Relaxed point defects in TaNbO4 (C2/m)

Each is one defect in a periodic cell, named by the atoms that it adds and removes. Nearby atoms may have rearranged, and its site needn't be the most stable one. Unless it was free, the lattice is the bulk crystal's, which may come from another functional.

One interstitial Nb atom (Nb13O48Ta12, charge +5), loosely relaxed in r2SCAN:
73
Lattice="4.0501 -5.8085 6.3352 4.0501 5.8085 6.3352 -9.1397 -5.8085 6.4357" pbc="T T T"
O -0.055 0.059 2.081
O -2.624 -1.938 2.183
O 1.873 -0.007 4.115
O 0.087 -1.931 4.197
Nb -0.463 0.02 4.22
O -2.516 -3.876 4.3
Nb -0.482 -3.879 4.266
Ta -4.421 -3.87 4.564
Ta 2.18 -1.946 4.639
Ta 2.226 1.934 4.678
O -0.703 -3.876 6.31
O -0.639 0.002 6.298
O 2.15 -5.817 6.424
Nb -6.622 -3.847 6.374
O 2.166 -1.92 6.417
O 2.223 1.935 6.447
O -4.539 -3.87 6.479
Ta -0.696 -3.874 8.086
Ta -0.668 -0.012 8.076
Ta -7.33 -5.842 8.244
O -5.28 -5.817 8.418
O 1.321 -3.873 8.394
O 4.035 -1.995 8.429
Nb -4.61 -7.722 8.525
O -2.539 -7.682 8.49
Nb 1.972 -5.788 8.51
O -2.549 -3.927 8.53
Nb 1.99 -1.956 8.512
O -2.537 -0.022 8.479
O 1.408 0.006 8.502
Nb 2.004 1.936 8.495
O 4.041 1.926 8.481
O -6.991 -7.773 8.625
O -0.346 -5.811 8.568
O -6.922 -3.887 8.65
Nb -4.574 -3.905 8.616
O -5.174 -1.953 8.589
O -0.383 -1.934 8.552
O -0.359 1.94 8.582
O -0.633 -7.741 10.517
O -0.648 -3.872 10.548
O 5.962 -1.936 10.467
O -0.671 0 10.51
O 4.159 -0.012 10.543
O 5.93 1.939 10.516
O -5.107 -7.722 10.623
Nb -3.052 -7.662 10.569
O 1.55 -5.768 10.601
Nb -2.994 -3.897 10.64
O -2.421 -1.963 10.594
Nb 3.565 -1.959 10.555
O 1.51 -1.949 10.596
Nb -3.056 -0.046 10.565
O -2.32 -5.794 10.743
O -5.06 -3.925 10.682
O 4.266 -3.872 10.652
Ta -0.306 -5.805 11.03
Ta -0.349 -1.942 11.004
Ta 6.235 0.015 10.982
O 3.394 -1.941 12.641
O -3.264 -7.681 12.691
O -3.209 -3.873 12.705
O -3.307 -0.019 12.674
O -0.303 -5.85 12.807
O -0.369 -1.911 12.784
Ta 3.373 -1.919 14.42
Ta -3.225 -3.879 14.483
Ta -3.237 -7.724 14.609
Nb -0.54 -5.819 14.856
O -1.133 -3.86 14.857
O -2.897 -5.786 14.963
O 1.596 -3.857 16.809
O -1.05 -5.78 16.973

One interstitial Nb atom (Nb13O48Ta12, charge -1), loosely relaxed in r2SCAN:
73
Lattice="4.0501 -5.8085 6.3352 4.0501 5.8085 6.3352 -9.1397 -5.8085 6.4357" pbc="T T T"
O 0.027 0.051 2.085
Nb -0.435 -0.013 4.24
O 1.922 -0.034 4.222
O -2.562 -3.869 4.284
O 0.217 -1.958 4.297
Ta 2.202 1.935 4.645
Ta -4.419 -3.871 4.675
Ta 2.218 -2.109 4.699
O -0.687 -3.873 6.287
O -0.647 -0.025 6.318
O 2.211 1.94 6.431
O 2.287 -5.858 6.536
O -4.44 -3.87 6.458
O 2.289 -1.882 6.536
Nb 3.16 -3.87 7.055
Ta -7.243 -5.78 8.11
Ta -0.685 -3.872 8.07
Ta -0.668 -0.002 8.1
O 1.378 -3.869 8.277
O -2.537 -3.875 8.426
O 4.078 -1.992 8.421
O -2.542 -0.02 8.446
O 1.332 0.042 8.446
O 4.044 1.936 8.385
O 1.332 3.835 8.447
O -5.226 -5.812 8.469
O -5.225 -1.932 8.471
Nb 2.012 1.938 8.517
Nb -4.603 -7.748 8.557
O -0.35 -5.802 8.603
Nb 2.012 -5.832 8.637
Nb -4.593 -3.872 8.582
O -0.351 -1.94 8.604
Nb 2.011 -1.907 8.637
O -0.394 1.937 8.569
O -6.886 -3.873 8.694
O 5.888 1.933 10.157
Nb -3.042 -7.746 10.532
O -0.675 -7.745 10.523
Nb -3.019 -3.873 10.537
O -0.656 -3.872 10.488
Nb -3.044 0.001 10.533
O -0.675 0.001 10.523
Nb 3.564 1.937 10.485
O -5.106 -7.773 10.618
O -2.389 -5.816 10.625
O 4.247 -3.873 10.612
O -2.389 -1.929 10.625
Nb 3.616 -1.925 10.577
O 5.971 -1.902 10.554
O 4.263 0.023 10.631
O 1.512 -5.788 10.719
O -5.074 -3.87 10.654
O 1.512 -1.947 10.719
Ta -0.356 -5.805 11.016
Ta -0.356 -1.936 11.015
Ta 6.265 0.167 11.034
O -3.238 -7.831 12.649
O -3.232 -3.875 12.604
O -3.242 0.083 12.649
O 3.404 -1.916 12.653
O -0.403 -5.802 12.797
O -0.402 -1.937 12.797
Ta -3.191 -7.775 14.445
Ta -3.228 -3.873 14.4
Ta 3.383 -1.934 14.435
O -2.931 -5.825 14.828
O -1.202 -3.871 14.772
O -2.931 -1.92 14.833
O 1.509 -1.921 14.781
Nb -0.553 -5.804 14.892
O 1.665 -3.873 16.929
O -1.058 -5.774 16.952

One interstitial Nb atom (Nb13O48Ta12, charge +2, atomic moments summing to 0.8 μB), loosely relaxed in r2SCAN:
73
Lattice="4.0501 -5.8085 6.3352 4.0501 5.8085 6.3352 -9.1397 -5.8085 6.4357" pbc="T T T"
O -0.04 -0.278 2.075
Nb -0.507 -0.053 4.213
O 1.84 0.003 4.163
O -2.567 -3.872 4.265
O 0.142 -1.947 4.343
Ta -4.428 -3.874 4.681
Ta 2.182 -1.94 4.665
Ta 2.228 1.934 4.664
O -0.708 -3.877 6.304
O -0.708 0.027 6.291
O 2.178 -5.811 6.449
O 2.181 -1.933 6.449
O 2.243 1.937 6.439
O -4.392 -3.873 6.462
Ta -7.253 -5.871 8.111
Ta -0.671 -3.875 8.079
Ta -0.71 0.014 8.074
O 1.457 -3.873 8.292
O 4.014 -1.668 8.411
O 1.333 0.053 8.367
O 1.333 3.815 8.369
O -5.274 -5.78 8.506
O -2.517 -3.878 8.474
Nb 3.746 -3.877 8.471
O -5.272 -1.968 8.506
O -2.559 -0.014 8.477
Nb 2.028 1.934 8.536
O 4.079 1.93 8.482
Nb -4.613 -7.742 8.601
Nb 1.921 -5.88 8.563
O -0.358 -5.814 8.57
Nb -4.557 -3.875 8.555
O -0.358 -1.935 8.57
Nb 1.924 -1.868 8.564
O -0.407 1.934 8.58
O -6.972 -7.768 8.651
O -7.158 -3.875 8.657
O -0.676 -7.741 10.526
O -0.643 -3.874 10.527
Nb 3.544 -1.891 10.549
O 5.892 -1.944 10.496
O -0.675 -0.008 10.525
Nb 3.55 1.933 10.54
O 5.926 1.934 10.535
Nb -3.044 -7.744 10.564
O -2.385 -5.805 10.642
O 1.481 -5.805 10.631
O -5.096 -3.872 10.63
Nb -3.033 -3.875 10.565
O 4.201 -3.876 10.598
O -2.385 -1.946 10.641
O 1.482 -1.936 10.631
Nb -3.044 -0.007 10.564
O -2.401 -9.684 10.659
O -5.106 -7.733 10.687
O 4.193 0.004 10.679
Ta -0.395 -5.815 11.046
Ta -0.394 -1.932 11.047
Ta 6.233 0.001 11
O 3.342 -1.974 12.626
O -3.203 -7.704 12.67
O -3.244 -3.876 12.67
O -3.204 -0.05 12.67
O -0.402 -5.819 12.824
O -0.401 -1.923 12.824
Ta -3.2 -7.688 14.446
Ta 3.34 -1.956 14.409
Ta -3.207 -3.875 14.452
O 1.491 -1.933 14.812
Nb -0.563 -5.813 14.935
O -1.194 -3.873 14.851
O -2.921 -5.789 14.986
O -1.056 -5.818 17.022

One interstitial O atom (Nb12O49Ta12, charge +2), loosely relaxed in r2SCAN:
73
Lattice="4.0501 -5.8085 6.3352 4.0501 5.8085 6.3352 -9.1397 -5.8085 6.4357" pbc="T T T"
O -2.564 -1.944 2.212
O 0.02 0.04 2.275
O 0.156 -1.997 4.047
O 1.86 0.003 4.246
Nb -0.496 0.01 4.454
Ta -4.408 -3.882 4.646
Ta 2.154 -1.952 4.636
Ta 2.175 1.952 4.631
O -0.74 -1.18 6.218
O -1.027 1.251 6.197
O -0.589 -3.963 6.326
O -4.409 -3.797 6.445
O 2.172 -2.005 6.421
O 2.161 1.995 6.417
O 2.305 -5.801 6.493
Ta -0.812 0.067 7.575
Ta -7.292 -5.81 8.146
Ta -0.641 -3.86 8.115
O 1.169 0.015 8.209
O -5.27 -5.793 8.444
O 4.051 -1.859 8.446
O 4.042 1.822 8.443
Nb -4.589 -7.743 8.537
O -2.512 -7.71 8.476
O -2.526 -3.953 8.493
Nb -4.585 -3.878 8.519
Nb 1.938 -1.869 8.515
O -2.542 -0.003 8.497
Nb 1.951 1.877 8.516
O -6.986 -7.75 8.578
O -0.292 -5.804 8.65
Nb 2.049 -5.809 8.612
O -6.957 -3.861 8.592
O 1.466 -3.87 8.564
O -5.138 -1.931 8.575
O -0.377 -2.014 8.706
O -0.341 2.004 8.666
O 4.237 -3.804 10.445
O -0.674 -7.745 10.548
O 6.012 -1.904 10.493
O 5.963 1.907 10.478
O -5.134 -7.732 10.611
Nb -3.062 -7.743 10.56
O -5.096 -3.918 10.614
Nb -3.04 -3.896 10.596
O -0.687 -3.889 10.579
O -2.532 -1.949 10.571
O 1.51 -1.855 10.637
Nb 3.559 -1.89 10.555
Nb -2.993 -0.006 10.62
O 1.524 1.868 10.624
Nb 3.579 1.902 10.552
O 1.489 -5.859 10.667
O -2.405 -5.81 10.685
O -0.741 -0.005 10.714
O 4.297 -0.001 10.683
Ta -0.366 -5.824 11.036
Ta -0.359 -1.929 10.973
Ta 6.301 0.003 11.044
O -3.239 -7.75 12.693
O -3.246 -3.874 12.687
O 3.464 -1.811 12.656
O -3.292 -0.009 12.698
O -0.36 -5.841 12.824
O -0.392 -1.992 12.772
Ta 3.405 -1.931 14.443
Ta -3.24 -7.736 14.474
Ta -3.235 -3.885 14.473
O -1.168 -3.9 14.825
O -2.858 -5.818 14.923
Nb -0.524 -5.811 14.869
O -0.987 -5.763 16.968
O 1.616 -3.884 16.972

One interstitial O atom (Nb12O49Ta12, charge -2), loosely relaxed in r2SCAN:
73
Lattice="4.0501 -5.8085 6.3352 4.0501 5.8085 6.3352 -9.1397 -5.8085 6.4357" pbc="T T T"
O 0.046 -0.011 2.122
Nb -0.49 0 4.176
O -2.613 -3.869 4.318
O 0.111 -1.941 4.302
O 1.825 -0.001 4.368
Ta 2.159 -1.923 4.609
Ta -4.476 -3.872 4.704
Ta 2.176 1.937 4.699
O -0.715 -3.874 6.303
O -0.705 0.001 6.287
O 2.202 -5.743 6.412
O 2.201 -1.995 6.412
O -4.51 -3.869 6.493
O 2.179 1.937 6.507
Ta -7.347 -5.536 7.855
Ta -0.698 -3.872 8.084
Ta -0.698 0 8.069
O -5.368 -5.779 8.428
O 1.331 -3.871 8.442
O -5.366 -1.964 8.431
O -2.569 -0.007 8.422
O 1.328 -0.01 8.446
O 1.327 3.885 8.445
O -0.377 -5.809 8.537
Nb 2.018 -5.801 8.509
O -2.562 -3.875 8.465
O -0.377 -1.935 8.537
Nb 2.019 -1.94 8.51
O 4.097 -1.931 8.458
O 4.037 1.933 8.455
Nb -4.677 -7.712 8.57
O -0.396 1.937 8.557
Nb 1.973 1.937 8.558
O -6.989 -7.766 8.704
Nb -4.657 -3.872 8.667
O -6.878 -3.87 9.016
O -0.695 -7.75 10.507
Nb -3.064 -7.708 10.521
O -2.346 -5.784 10.506
O -0.65 -3.872 10.51
O -2.347 -1.962 10.508
Nb 3.558 -1.937 10.512
Nb -3.065 -0.039 10.516
O -0.695 0.006 10.507
Nb 3.532 1.936 10.532
O 5.882 1.936 10.502
O 1.482 -5.813 10.595
Nb -3.035 -3.873 10.586
O 1.481 -1.926 10.596
O 4.161 0.004 10.637
O -5.116 -7.721 10.664
O 4.183 -3.872 10.657
O 5.874 -1.934 10.708
O -5.072 -3.87 10.785
Ta 6.209 -0.011 10.944
Ta -0.374 -5.811 11.002
Ta -0.374 -1.931 11.003
O -3.214 -7.258 12.545
O -3.216 -0.483 12.544
O 3.343 -1.941 12.623
O -3.175 -3.874 12.704
O -0.399 -5.813 12.785
O -0.4 -1.927 12.786
O -3.703 -9.679 13.211
Ta -3.294 -8.012 14.19
Ta 3.351 -1.937 14.405
Ta -3.221 -3.873 14.504
O -1.174 -3.872 14.833
O 1.48 -1.937 14.76
Nb -0.625 -5.84 14.904
O -2.939 -5.79 15.037
O 1.618 -3.874 16.93
O -1.066 -5.828 16.997

Ta in place of one Nb atom (Nb11O48Ta13, charge +2), loosely relaxed in r2SCAN:
72
Lattice="4.0501 -5.8085 6.3352 4.0501 5.8085 6.3352 -9.1397 -5.8085 6.4357" pbc="T T T"
O -2.612 -1.922 2.19
O -0.012 -0.003 2.182
O 0.059 -1.9 4.235
O 1.81 -0.003 4.198
Ta -0.471 -0.004 4.257
Ta 2.185 -1.945 4.633
Ta 2.186 1.941 4.633
Ta -4.412 -3.879 4.704
O -0.651 -3.868 6.314
O -0.657 -0.004 6.282
O 2.225 -5.811 6.414
O 2.17 -1.957 6.415
O 2.171 1.959 6.416
O -4.391 -3.885 6.484
Ta -7.268 -5.811 8.121
Ta -0.665 -3.87 8.098
Ta -0.677 -0.003 8.083
O 1.345 -0.001 8.416
O -5.276 -5.81 8.505
Nb 1.981 -5.81 8.466
O -2.513 -3.887 8.5
O 1.43 -3.89 8.517
O -5.251 -1.947 8.512
Nb 2.006 -1.922 8.523
O 4.063 -1.921 8.463
O -2.528 -0.004 8.476
Nb 2.006 1.919 8.523
O 4.063 1.909 8.463
O -7.011 -7.738 8.632
Nb -4.581 -7.742 8.587
O -0.333 -5.811 8.567
O -7.009 -3.882 8.63
Nb -4.583 -3.878 8.587
O -0.349 -1.939 8.559
O -0.347 1.935 8.56
O -0.606 -7.742 10.543
O -0.609 -3.879 10.541
Nb 3.558 -1.922 10.543
O 5.909 -1.946 10.498
O -0.662 -0.003 10.516
Nb 3.558 1.916 10.542
O 5.907 1.941 10.498
Nb -3.039 -7.741 10.581
O 1.574 -5.803 10.626
Nb -3.037 -3.882 10.582
O 4.114 -3.916 10.573
O 1.502 -1.901 10.608
Nb -3.03 -0.003 10.563
O 4.222 -0.002 10.65
O 1.502 1.9 10.609
O -2.372 -9.676 10.655
O -5.111 -7.727 10.671
O -2.346 -5.812 10.669
O -5.11 -3.889 10.671
O -2.373 -1.947 10.654
Ta -0.338 -5.81 11.031
Ta -0.361 -1.934 11.039
Ta 6.25 -0.001 10.963
O -3.233 -7.748 12.683
O -3.233 -3.875 12.684
O 3.4 -1.949 12.651
O -3.243 -0.004 12.68
O -0.34 -5.809 12.808
O -0.341 -1.925 12.819
Ta 3.386 -1.944 14.435
Ta -3.212 -7.747 14.462
Ta -3.212 -3.875 14.463
O -1.201 -3.863 14.847
O 1.539 -1.933 14.835
Nb -0.54 -5.809 14.917
O -2.914 -5.81 14.967
O -1.038 -5.808 16.996

Ta in place of one Nb atom (Nb11O48Ta13, charge +1, atomic moments summing to 0.8 μB), loosely relaxed in r2SCAN:
72
Lattice="4.0501 -5.8085 6.3352 4.0501 5.8085 6.3352 -9.1397 -5.8085 6.4357" pbc="T T T"
O -2.676 -1.927 2.142
O 0.015 -0.005 2.168
Ta -0.469 -0.003 4.219
O 1.841 -0.002 4.191
O -2.558 -3.883 4.287
O 0.116 -1.891 4.274
Ta 2.189 -1.945 4.649
Ta 2.189 1.942 4.65
Ta -4.416 -3.877 4.704
O -0.669 -3.869 6.299
O -0.647 -0.005 6.275
O 2.207 -5.809 6.421
O 2.187 -1.953 6.431
O 2.186 1.952 6.431
O -4.401 -3.881 6.484
Ta -7.259 -5.811 8.125
Ta -0.669 -3.868 8.082
Ta -0.66 -0.003 8.074
O 4.074 1.935 8.45
O -5.259 -5.81 8.51
Nb 1.982 -5.81 8.502
O -2.52 -3.881 8.498
O 1.373 -3.884 8.474
O -5.244 -1.943 8.509
Nb 2.013 -1.934 8.545
O 4.074 -1.945 8.45
O -2.516 -0.005 8.478
O 1.355 -0.002 8.452
Nb 2.013 1.931 8.545
O -6.982 -7.739 8.634
Nb -4.586 -7.743 8.592
O -0.358 -5.811 8.568
O -6.981 -3.882 8.634
Nb -4.586 -3.877 8.592
O -0.36 -1.936 8.563
O -0.36 1.931 8.563
O -0.631 -7.742 10.539
O -0.632 -3.879 10.539
Nb 3.552 -1.936 10.525
O 5.916 -1.944 10.497
O -0.664 -0.002 10.526
Nb 3.552 1.93 10.523
O 5.915 1.94 10.497
Nb -3.034 -7.741 10.578
O 1.557 -5.806 10.639
Nb -3.034 -3.881 10.578
O 4.167 -3.924 10.608
O 1.492 -1.924 10.621
Nb -3.034 -0.003 10.562
O 4.211 -0.003 10.611
O -2.38 -9.679 10.656
O -5.103 -7.734 10.676
O -2.357 -5.812 10.668
O -5.103 -3.882 10.676
O -2.38 -1.944 10.656
Ta -0.341 -5.81 11.025
Ta -0.366 -1.935 11.038
Ta 6.234 -0.002 10.97
O 3.381 -1.948 12.636
O -3.224 -7.748 12.684
O -3.223 -3.875 12.684
O -3.238 -0.004 12.682
O -0.342 -5.809 12.804
O -0.351 -1.928 12.819
Ta 3.381 -1.946 14.418
Ta -3.208 -7.747 14.464
Ta -3.208 -3.874 14.464
O -1.194 -3.868 14.844
O 1.53 -1.938 14.834
Nb -0.535 -5.81 14.919
O -2.915 -5.81 14.963
O -1.05 -5.807 16.995

Ta in place of one Nb atom (Nb11O48Ta13, charge +3, atomic moments summing to 0.9 μB), loosely relaxed in r2SCAN:
72
Lattice="4.0501 -5.8085 6.3352 4.0501 5.8085 6.3352 -9.1397 -5.8085 6.4357" pbc="T T T"
O -2.611 -1.918 2.194
O -0.01 0.003 2.185
O 0.058 -1.895 4.232
O 1.809 -0.004 4.197
Ta -0.473 -0.003 4.256
Ta 2.188 -1.946 4.638
Ta 2.188 1.942 4.639
Ta -4.402 -3.873 4.703
O -0.652 -3.865 6.311
O -0.654 -0.007 6.286
O 2.233 -5.811 6.411
O 2.173 -1.958 6.419
O 2.172 1.961 6.421
O -4.401 -3.872 6.482
Ta -7.269 -5.812 8.13
Ta -0.67 -3.869 8.093
Ta -0.676 -0.004 8.085
O 1.335 -0.001 8.423
O -2.516 -7.738 8.5
O -5.273 -5.81 8.502
Nb 1.982 -5.809 8.469
O -2.518 -3.895 8.499
O 1.421 -3.893 8.513
O -5.216 -1.926 8.53
Nb 2.008 -1.924 8.525
O 4.067 -1.924 8.46
O -2.546 0.002 8.494
Nb 2.005 1.921 8.522
O 4.061 1.909 8.46
O -7.002 -7.74 8.631
Nb -4.583 -7.738 8.582
O -0.333 -5.811 8.568
O -6.993 -3.882 8.633
Nb -4.583 -3.883 8.584
O -0.37 -1.933 8.564
O -0.361 1.929 8.565
O -0.615 -7.743 10.538
O -0.626 -3.878 10.536
Nb 3.557 -1.924 10.542
O 5.929 -1.94 10.495
O -0.677 -0.003 10.533
Nb 3.559 1.917 10.543
O 5.921 1.936 10.493
O -2.396 -9.695 10.646
Nb -3.037 -7.737 10.586
O 1.577 -5.797 10.632
Nb -3.038 -3.887 10.584
O 4.122 -3.922 10.578
O -2.407 -1.926 10.635
O 1.499 -1.905 10.613
Nb -3.015 -0.001 10.596
O 4.233 -0.002 10.646
O 1.503 1.9 10.612
O -5.108 -7.724 10.669
O -2.348 -5.812 10.672
O -5.106 -3.897 10.671
Ta -0.336 -5.809 11.018
Ta -0.355 -1.94 11.035
Ta 6.252 -0.002 10.962
O -3.223 -7.76 12.688
O -3.226 -3.866 12.685
O 3.401 -1.952 12.65
O -3.245 -0.006 12.686
O -0.342 -5.809 12.799
O -0.354 -1.936 12.814
Ta 3.381 -1.945 14.432
Ta -3.218 -7.754 14.466
Ta -3.221 -3.87 14.463
O -1.178 -3.884 14.85
Nb -0.555 -5.808 14.884
O -2.899 -5.811 14.953
O -1.018 -5.8 16.976

Ta in place of one O atom (Nb12O47Ta13, charge +1), loosely relaxed in r2SCAN:
72
Lattice="4.0501 -5.8085 6.3352 4.0501 5.8085 6.3352 -9.1397 -5.8085 6.4357" pbc="T T T"
O -0.061 -0.003 2.055
O 0.113 -1.938 4.21
Nb -0.465 -0.001 4.178
O -2.55 -3.846 4.26
Ta 2.076 -1.747 4.618
Ta 2.077 1.747 4.618
Ta -4.388 -3.894 4.696
O -0.674 -3.883 6.262
O -0.729 -0.001 6.28
O 2.118 -5.809 6.409
O 2.084 -1.789 6.403
O 2.087 1.792 6.403
O -4.366 -3.91 6.483
Ta -0.656 -3.868 8.038
Ta -7.355 -5.809 8.144
Ta -0.698 -0.001 8.06
O 1.331 -3.871 8.437
O 4.032 -1.946 8.367
O 4.032 1.939 8.368
O 1.331 3.871 8.437
Nb 1.967 -5.808 8.522
O -2.521 -3.885 8.496
O -5.23 -1.942 8.45
O -0.393 -1.947 8.547
Nb 1.977 -1.92 8.504
O -2.537 -0.004 8.521
O 1.301 0 8.483
O -0.395 1.947 8.549
Nb 1.976 1.921 8.504
O -6.953 -7.715 8.644
O -5.265 -5.806 8.564
O -0.42 -5.81 8.578
O -6.953 -3.902 8.643
Nb -4.571 -3.819 8.569
O 5.902 -1.943 10.417
O 5.901 1.942 10.417
O 4.165 -3.871 10.545
Nb 3.56 -1.936 10.469
O -0.626 0 10.539
Nb 3.561 1.934 10.469
Nb -2.975 -7.822 10.582
O -0.703 -7.748 10.555
Ta -4.751 -5.807 10.591
O 1.443 -5.806 10.603
O -0.703 -3.869 10.555
Nb -2.973 -3.797 10.582
O 1.499 -1.957 10.595
Nb -3.106 -0.002 10.597
O 4.179 -0.001 10.551
O -2.364 -9.747 10.704
O -5.091 -7.914 10.69
O -5.092 -3.701 10.687
O -2.364 -1.872 10.704
O -2.58 -5.81 10.903
Ta -0.372 -5.808 11.039
Ta -0.338 -1.913 11.033
Ta 6.181 0 10.956
O 3.376 -1.933 12.597
O -3.198 -7.807 12.703
O -3.199 -3.815 12.703
O -3.274 0.003 12.69
O -0.315 -5.805 12.814
O -0.316 -1.891 12.82
Ta 3.394 -1.943 14.374
Ta -3.237 -7.76 14.502
Ta -3.237 -3.859 14.502
O -1.18 -3.863 14.785
O 1.528 -1.931 14.833
O -2.921 -5.809 14.912
Nb -0.55 -5.807 14.919
Nb -0.522 -1.986 14.906
O -1.088 -5.804 16.986

Ta in place of one O atom (Nb12O47Ta13, charge +3, atomic moments summing to 1.8 μB), loosely relaxed in r2SCAN:
72
Lattice="4.0501 -5.8085 6.3352 4.0501 5.8085 6.3352 -9.1397 -5.8085 6.4357" pbc="T T T"
O -2.714 -1.918 2.143
O -0.033 -0.008 2.162
Nb -0.517 -0.001 4.224
O 1.808 0 4.218
O 0.08 -1.92 4.284
Ta -4.456 -3.886 4.63
Ta 2.127 -1.936 4.674
Ta 2.128 1.937 4.673
O -0.7 -3.85 6.302
O -0.738 -0.002 6.305
O 2.171 -5.807 6.426
O -4.3 -4.274 6.433
O 2.113 -1.967 6.453
O 2.115 1.973 6.452
Ta -3.289 -5.807 7.499
Ta -0.656 -3.859 8.077
Ta -0.72 -0.001 8.087
Ta -7.281 -5.809 8.151
O 1.291 0.001 8.448
O -2.568 -7.601 8.494
O -0.419 -5.809 8.547
Nb 1.986 -5.809 8.503
O -2.564 -4.017 8.494
O 1.339 -3.889 8.479
O -5.237 -1.919 8.469
Nb 1.989 -1.92 8.531
O 4.045 -1.925 8.46
O -2.591 -0.004 8.521
Nb 1.99 1.923 8.531
O 4.047 1.919 8.461
Nb -4.789 -7.535 8.634
Nb -4.788 -4.079 8.63
O -0.448 -1.939 8.611
O -0.449 1.939 8.613
O -7.022 -7.73 8.653
O -7.022 -3.889 8.653
O -0.739 -0.001 10.445
Nb 3.532 -1.928 10.522
O 5.909 -1.939 10.495
Nb 3.531 1.925 10.521
O 5.909 1.938 10.496
O -2.466 -9.632 10.627
Nb -3.12 -7.685 10.617
O -0.683 -7.746 10.598
O 1.486 -5.806 10.581
Nb -3.12 -3.934 10.615
O -0.681 -3.871 10.598
O 4.129 -3.891 10.614
O -2.466 -1.988 10.628
O 1.449 -1.903 10.611
Nb -3.049 -0.001 10.602
O 4.184 -0.002 10.644
O 1.449 1.906 10.611
O -2.369 -5.808 10.739
O -5.151 -7.668 10.755
O -5.152 -3.94 10.751
Ta -0.406 -1.922 10.966
Ta 6.214 0 10.975
Ta -0.357 -5.808 11.064
O 3.346 -1.966 12.637
O -3.24 -7.761 12.696
O -3.242 -3.862 12.696
O -3.12 -0.003 12.695
O -0.317 -5.806 12.835
O -0.257 -1.529 12.768
Ta 3.389 -1.95 14.412
Ta -3.211 -7.754 14.483
Ta -3.21 -3.866 14.482
O -1.186 -3.888 14.807
Nb -0.594 -5.808 14.901
O -2.932 -5.809 14.975
O -1.056 -5.807 17.016

Ta in place of one O atom (Nb12O47Ta13, charge +5), loosely relaxed in r2SCAN:
72
Lattice="4.0501 -5.8085 6.3352 4.0501 5.8085 6.3352 -9.1397 -5.8085 6.4357" pbc="T T T"
O -2.665 -1.933 2.191
O -0.054 -0.014 2.169
O 0.033 -1.939 4.24
O 1.783 0 4.213
Nb -0.521 -0.002 4.256
Ta -4.456 -3.891 4.628
Ta 2.123 -1.936 4.658
Ta 2.124 1.934 4.658
O -0.679 -3.86 6.318
O -0.76 -0.001 6.304
O 2.199 -5.804 6.43
O -4.294 -4.294 6.431
O 2.105 -1.969 6.439
O 2.103 1.97 6.438
Ta -3.256 -5.806 7.515
Ta -7.311 -5.809 8.141
Ta -0.64 -3.86 8.094
Ta -0.75 0 8.083
O 1.272 -0.002 8.395
O -2.557 -7.59 8.5
Nb 1.991 -5.808 8.482
O -2.553 -4.025 8.502
O 1.393 -3.871 8.531
O -5.228 -1.93 8.495
Nb 1.983 -1.902 8.509
O 4.037 -1.889 8.479
O -2.611 -0.005 8.52
Nb 1.982 1.903 8.512
O 4.039 1.884 8.478
O -7.041 -7.734 8.638
Nb -4.813 -7.537 8.606
O -0.39 -5.807 8.569
Nb -4.811 -4.078 8.605
O -7.043 -3.886 8.641
O -0.445 -1.94 8.612
O -0.447 1.94 8.612
O -0.757 0 10.439
Nb 3.537 -1.911 10.544
O 5.911 -1.941 10.502
Nb 3.534 1.908 10.54
O 5.915 1.939 10.499
O -2.5 -9.629 10.582
O -0.67 -7.753 10.605
Nb -3.117 -7.675 10.622
O 1.508 -5.809 10.579
Nb -3.117 -3.941 10.624
O -0.664 -3.862 10.608
O 4.074 -3.872 10.563
O -2.497 -1.989 10.587
O 1.455 -1.872 10.603
Nb -3.053 0 10.614
O 1.451 1.878 10.603
O -5.153 -7.671 10.729
O -5.154 -3.938 10.729
O 4.209 -0.003 10.7
O -2.357 -5.808 10.783
Ta -0.402 -1.916 10.961
Ta 6.236 0 10.981
Ta -0.34 -5.808 11.07
O -3.244 -7.758 12.696
O -3.245 -3.867 12.697
O 3.37 -1.956 12.654
O -3.135 -0.001 12.691
O -0.308 -5.808 12.838
O -0.247 -1.505 12.763
Ta 3.408 -1.949 14.429
Ta -3.215 -7.745 14.483
Ta -3.217 -3.875 14.484
O -1.174 -3.877 14.833
Nb -0.598 -5.808 14.881
O -2.925 -5.81 14.979
O -1.031 -5.809 17.012
